Relaxed structures: amorphous Co40Fe40B20

A learned potential made each cell by melting and quenching, and DFT then relaxed it at 0 K.

A cell of the glass, with its volume free (20 B, 40 Co and 40 Fe atoms), relaxed in r2SCAN:
100
Lattice="10.0662 0 0 0 10.0662 0 0 0 10.0662" pbc="T T T"
B 7.094 0.432 0.207
Co 6.45 8.421 0.242
Fe 3.372 8.627 0.397
Fe 9.528 5.589 0.488
Co 1.157 9.543 0.65
Co 5.097 0.365 0.721
Co 1.371 2.042 0.819
Fe 8.822 1.744 0.861
B 1.181 4.18 0.895
Co 7.17 6.132 0.964
Fe 4.679 6.62 1.011
Co 1.69 6.994 1.103
Co 6.462 2.279 1.347
Co 2.995 4.965 1.547
Fe 9.446 7.749 1.665
Co 4.046 2.631 1.795
B 9.591 9.794 1.806
B 0.021 3.215 1.862
Co 8.231 4.075 1.967
Co 5.828 4.463 1.955
Fe 2.969 0.554 2.054
Fe 7.525 9.848 2.089
B 6.968 7.765 2.162
Fe 4.959 8.651 2.407
Co 0.435 5.194 2.615
Co 0.267 1.208 2.905
Co 1.436 8.886 2.91
Fe 1.933 3.094 3.019
Fe 2.999 6.818 3.098
Fe 5.525 0.764 3.231
B 5.513 2.902 3.2
Co 5.776 6.37 3.183
Co 8.269 6.498 3.251
Co 7.635 2.134 3.448
Fe 4.096 4.523 3.78
Fe 9.194 9.086 3.844
B 1.979 0.705 3.898
Co 9.581 3.343 3.934
B 7.506 0.197 4.121
Fe 7.068 4.503 4.087
Fe 0.57 7.02 4.109
Co 6.785 8.396 4.107
Co 3.658 1.848 4.216
Co 3.439 9.401 4.171
Co 1.433 4.652 4.795
Fe 4.616 7.435 4.845
B 2.287 7.881 4.858
B 6.89 6.505 4.972
Co 5.646 2.94 5.132
Co 9.177 5.294 5.133
B 7.025 1.401 5.212
Co 1.339 2.066 5.187
Fe 9.22 1.197 5.283
Co 1.094 9.504 5.398
Fe 5.192 9.97 5.638
Fe 8.691 7.508 5.672
Fe 5.307 5.308 5.824
Fe 2.872 6.076 5.778
Co 7.887 3.125 5.909
Fe 3.181 3.482 5.958
B 4.466 1.816 6.148
Fe 7.651 9.638 6.111
Co 2.905 0.763 6.525
Fe 0.078 3.567 6.538
Co 3.316 8.457 6.499
Fe 6.15 7.78 6.642
Fe 0.944 7.216 6.722
B 0.718 1.043 6.875
Fe 7.481 5.566 6.905
Co 6.274 1.489 7.005
B 1.65 4.931 6.997
B 4.349 6.784 7.073
Fe 9.593 9.415 7.343
Co 6.053 3.846 7.529
Fe 8.685 1.662 7.84
B 8.377 3.743 7.763
Co 3.702 4.875 7.788
Fe 1.77 2.59 7.891
Fe 9.64 5.507 7.901
Co 8.162 7.732 8.034
Co 4.248 2.38 8.063
Fe 1.866 9.332 8.132
Co 4.474 9.484 8.289
Fe 6.829 9.715 8.35
Co 3.073 7.196 8.647
Fe 5.723 6.292 8.674
Co 0.45 0.956 9.046
Fe 1.585 5.358 9.102
B 7.861 6.061 9.105
Fe 6.525 2.03 9.152
Fe 0.421 7.679 9.242
Co 10.011 3.416 9.367
Fe 3.036 0.931 9.517
Co 7.668 4.109 9.595
B 3.623 5.545 9.697
Fe 2.91 3.471 9.848
Fe 5.227 4.173 9.817
Co 8.8 9.476 9.904
B 4.675 2.197 10.034
B 8.361 7.48 9.997

A cell of the glass, with its volume free (20 B, 40 Co and 40 Fe atoms), relaxed in r2SCAN:
100
Lattice="10.0717 0 0 0 10.0717 0 0 0 10.0717" pbc="T T T"
Co 5.784 2.31 0.221
Co 5.457 6.439 0.158
Co 0.092 4.74 0.288
Co 7.561 5.753 0.354
Fe 9.466 7.21 0.436
Fe 9.923 2.122 0.46
B 2.341 4.847 0.549
Fe 6.762 8.551 0.494
Co 1.935 1.01 0.829
Co 4.126 8.165 0.885
Co 4.364 0.498 0.977
Fe 3.715 2.964 1.043
Fe 1.363 8.553 1.12
B 6.445 0.541 1.593
Fe 6.147 4.195 1.633
Fe 8.604 9.59 1.727
Co 3.792 5.65 1.823
Co 7.698 2.066 1.951
Fe 0.944 6.199 2.007
B 2.683 7.352 2.14
Co 1.855 3.905 2.164
Fe 9.571 3.667 2.285
Co 5.992 6.795 2.377
B 0.858 2.168 2.535
Fe 8.466 5.812 2.478
B 9.792 8.015 2.563
Co 5.577 9.18 2.613
Co 3.043 9.554 2.61
Fe 0.578 0.183 2.666
Co 5.308 1.889 2.79
Fe 2.903 1.755 2.968
B 7.757 3.626 3.161
Fe 7.744 8.083 3.371
Fe 4.07 3.877 3.53
B 0.5 4.937 3.604
Co 3.978 7.674 3.611
Co 1.503 8.149 3.635
Fe 7.222 0.407 3.792
B 4.695 5.828 3.801
Co 6.507 4.913 3.942
Co 2.373 5.72 3.881
Fe 9.235 1.941 4.077
Fe 9.819 6.773 4.336
Co 1.333 3.188 4.417
Fe 4.376 0.156 4.469
B 7.777 6.334 4.484
Fe 6.575 2.66 4.636
Co 8.918 4.43 4.644
B 6.039 8.952 4.722
Fe 9.561 9.316 4.678
Fe 1.833 0.695 4.822
Co 5.894 6.994 4.933
Co 3.977 2.393 5.35
B 3.013 4.273 5.456
B 1.468 7.247 5.46
Co 2.827 8.782 5.583
Fe 3.619 6.445 5.773
Fe 5.108 4.578 5.913
Fe 1.206 5.222 5.939
Co 7.889 0.847 5.994
B 0.028 3.44 5.994
Fe 7.641 8.188 5.994
Fe 0.126 1.387 6.273
Co 7.487 5.684 6.309
Co 5.618 0.771 6.367
B 5.758 2.809 6.59
Co 9.768 7.13 6.643
Co 2.004 2.821 6.693
Fe 7.979 3.25 6.686
B 9.401 4.978 6.674
B 5.652 6.421 6.804
Fe 4.958 8.571 6.778
B 9.044 9.505 6.856
Fe 3.248 0.596 6.971
Co 0.898 9.339 7.311
Co 2.146 7.329 7.406
Fe 2.925 4.809 7.649
Co 4.267 2.665 8.028
Co 7.07 9.555 7.989
Co 6.688 1.998 8.15
Co 10.063 3.467 8.086
Fe 8.944 1.238 8.249
Fe 6.085 4.539 8.217
Fe 4.261 6.711 8.266
Co 6.761 7.133 8.314
Fe 1.376 1.256 8.445
Co 8.531 5.486 8.414
Co 0.743 5.825 8.434
Co 8.922 8.219 8.48
Fe 5.033 0.342 8.779
B 0.938 7.988 8.999
B 5.229 8.354 9.064
Fe 2.844 9.191 9.13
B 3.303 1.404 9.408
Fe 1.975 3.286 9.393
Co 4.196 4.638 9.649
Fe 8.022 3.405 9.711
Fe 10.062 9.794 9.803
Fe 2.42 6.715 9.923
Co 7.594 0.745 10.008

A cell of the glass, with its volume free (20 B, 40 Co and 40 Fe atoms), relaxed in r2SCAN:
100
Lattice="10.049 0 0 0 10.049 0 0 0 10.049" pbc="T T T"
Fe 5.482 0.651 0.149
Fe 3.052 1.602 0.117
Co 9.478 1.425 0.402
B 2.971 3.748 0.405
B 6.202 4.254 0.484
Co 7.675 9.8 0.949
B 10.032 7.233 0.973
Fe 7.284 2.441 1.133
Co 4.762 2.894 1.115
Co 7.955 4.77 1.144
B 1.527 4.602 1.262
Fe 5.811 6.318 1.309
Fe 2.642 8.972 1.361
Fe 9.994 9.281 1.367
Co 1.804 6.685 1.544
Fe 8.037 7.427 1.511
Fe 5.145 8.725 1.61
Co 10.004 3.296 1.732
Co 3.607 5.174 1.859
Co 1.302 1.08 1.98
B 3.805 7.211 2.036
Co 9.768 5.668 2.164
Fe 3.751 0.76 2.346
Co 2.535 3.027 2.344
Co 6.145 0.774 2.574
Fe 6.074 4.242 2.63
Co 8.737 1.363 2.742
B 8.515 9.157 2.93
Fe 0.275 7.735 3.28
Co 6.664 8.329 3.27
B 1.997 9.5 3.26
Fe 7.485 5.987 3.533
Co 8.706 3.892 3.59
Fe 1.372 4.797 3.572
Co 5.07 6.498 3.574
Fe 4.54 2.612 3.651
B 3.618 4.704 3.838
Fe 2.619 6.818 3.762
Fe 4.048 8.804 3.864
Fe 0.093 0.014 3.977
Co 0.731 2.45 3.975
Co 6.91 2.505 4.054
B 9.598 5.918 4.107
B 2.628 3.264 4.494
Fe 7.549 0.219 4.574
Fe 2.654 1.054 4.563
Co 5.163 0.623 4.906
Co 5.39 4.456 4.902
Fe 8.411 7.868 4.922
Co 1.926 8.61 5.188
B 8.521 5.82 5.425
Co 9.043 2.069 5.467
Co 10.04 4.413 5.557
Co 5.931 8.485 5.561
B 9.952 8.852 5.618
Fe 4.087 6.771 5.728
Co 2.716 4.927 5.8
Fe 0.581 6.752 5.793
Co 6.563 6.266 5.889
Co 3.93 2.706 6.042
Fe 7.587 4.033 6.017
Fe 0.958 0.496 6.166
Fe 1.46 2.809 6.373
Fe 6.296 2.085 6.451
Fe 3.778 9.205 6.48
Fe 8.24 0.004 6.851
B 4.495 1.038 6.904
B 8.148 2.228 7.203
Fe 5.289 4.567 7.21
Fe 8.707 5.925 7.464
Fe 2.429 7.291 7.52
Co 7.321 7.877 7.462
Fe 1.217 5.03 7.602
Co 0.171 8.713 7.559
B 3.474 5.552 7.741
B 2.049 9.33 7.694
Co 5.84 9.841 7.728
Co 2.666 1.221 7.769
Fe 9.401 3.628 7.847
Fe 5.042 7.164 7.899
Co 9.988 1.424 7.959
B 0.389 6.84 8.128
Co 3.044 3.557 8.174
Co 5.014 2.248 8.529
Co 7.134 3.744 8.728
Fe 7.564 1.444 8.945
B 7.504 9.426 8.88
Fe 3.745 9.318 9.059
B 9.163 9.904 9.142
Co 6.995 6.032 9.267
Fe 8.869 7.82 9.354
Fe 1.26 0.179 9.487
Fe 4.623 4.851 9.516
Co 1.107 3.064 9.625
Co 2.285 5.455 9.563
Co 1.385 7.857 9.586
Co 6.189 8.204 9.689
Fe 9.81 5.404 9.781
B 8.922 3.307 9.908
Co 3.816 7.152 10.034

A cell of the glass, with its volume free (20 B, 40 Co and 40 Fe atoms), relaxed in r2SCAN:
100
Lattice="10.0595 0 0 0 10.0595 0 0 0 10.0595" pbc="T T T"
Co 8.729 3.038 0.251
Co 0.425 8.833 0.533
Co 2.668 7.692 0.712
Fe 6.941 6.96 0.837
Fe 3.741 4.984 0.907
Co 6.683 2.044 0.988
Fe 6.189 4.63 1.033
Fe 2.69 2.728 1.08
Fe 7.053 9.633 1.05
Co 2.449 0.053 1.232
Fe 0.488 1.507 1.259
Co 1.564 5.769 1.334
Co 4.878 8.583 1.34
Fe 4.554 1.009 1.392
B 8.656 8.146 1.622
B 4.695 3.137 1.731
B 8.426 1.518 1.811
Co 9.182 6.164 1.767
B 5.366 6.66 2.242
Fe 0.343 3.901 2.347
Fe 8.008 3.545 2.466
Co 1.199 8.279 2.543
Fe 9.102 9.847 2.548
B 1.629 2.305 2.825
Co 3.387 6.892 2.89
Co 2.589 4.218 3.099
Fe 4.851 4.758 3.138
Fe 7.032 8.058 3.071
Fe 6.02 0.254 3.204
Co 7.085 5.671 3.154
Co 5.995 2.671 3.284
B 5.011 8.134 3.344
Fe 3.464 9.417 3.31
Fe 3.667 1.951 3.406
Co 1.407 0.494 3.549
Co 1.079 6.107 3.483
Fe 9.316 7.548 3.741
Fe 9.233 1.867 3.923
Co 9.045 4.86 4.092
B 10.009 9.45 4.326
B 1.076 4.408 4.616
Co 5.298 6.527 4.613
B 7.107 1.332 4.691
Fe 1.652 8.268 4.814
Co 1.898 2.575 4.874
Co 8.09 9.68 4.917
Co 2.832 5.858 4.991
Fe 7.308 3.471 5.072
Fe 5.722 9.027 5.131
Co 4.41 4.003 5.251
Co 7.692 7.025 5.269
Fe 3.206 0.519 5.443
Co 5.336 1.766 5.515
Co 0.219 6.036 5.676
Co 3.7 7.93 5.734
Fe 0.388 0.717 5.892
Co 9.87 3.388 5.957
B 8.536 5.082 6.14
Co 6.469 5.259 6.204
Fe 9.752 8.328 6.192
Co 8.135 1.686 6.421
B 3.516 2.592 6.37
Co 2.12 4.32 6.512
B 7.558 8.578 6.603
Co 6.345 0.13 7.028
Fe 5.782 7.483 6.967
Fe 4.194 5.665 7.107
Co 1.746 6.943 7.103
Fe 2.16 9.324 7.137
B 4.442 9.288 7.226
Co 1.775 1.921 7.266
Fe 5.58 3.298 7.426
Fe 8.431 6.798 7.588
Co 4.108 1.198 7.702
Co 8.03 3.912 7.714
Fe 0.234 4.87 7.824
B 3.61 7.718 7.849
Fe 8.852 9.762 7.828
Fe 9.772 2.193 8.284
B 0.336 8.304 8.257
Fe 3.03 3.484 8.52
Fe 7.254 1.7 8.639
Fe 6.475 5.673 8.569
Fe 6.562 8.556 8.846
B 1.977 8.037 8.893
Fe 1.184 0.223 9.008
B 4.621 4.782 9.026
Fe 2.595 5.809 8.965
Co 3.59 9.281 9.233
Co 5.496 0.444 9.424
B 6.865 3.653 9.364
B 1.595 2.14 9.471
Co 0.462 6.625 9.457
B 3.261 1.318 9.568
Fe 4.749 6.886 9.62
Co 4.9 2.846 9.746
Fe 8.552 5.245 9.731
Co 8.593 7.969 9.658
Co 8.786 0.556 10.034
Fe 0.869 4.024 9.985
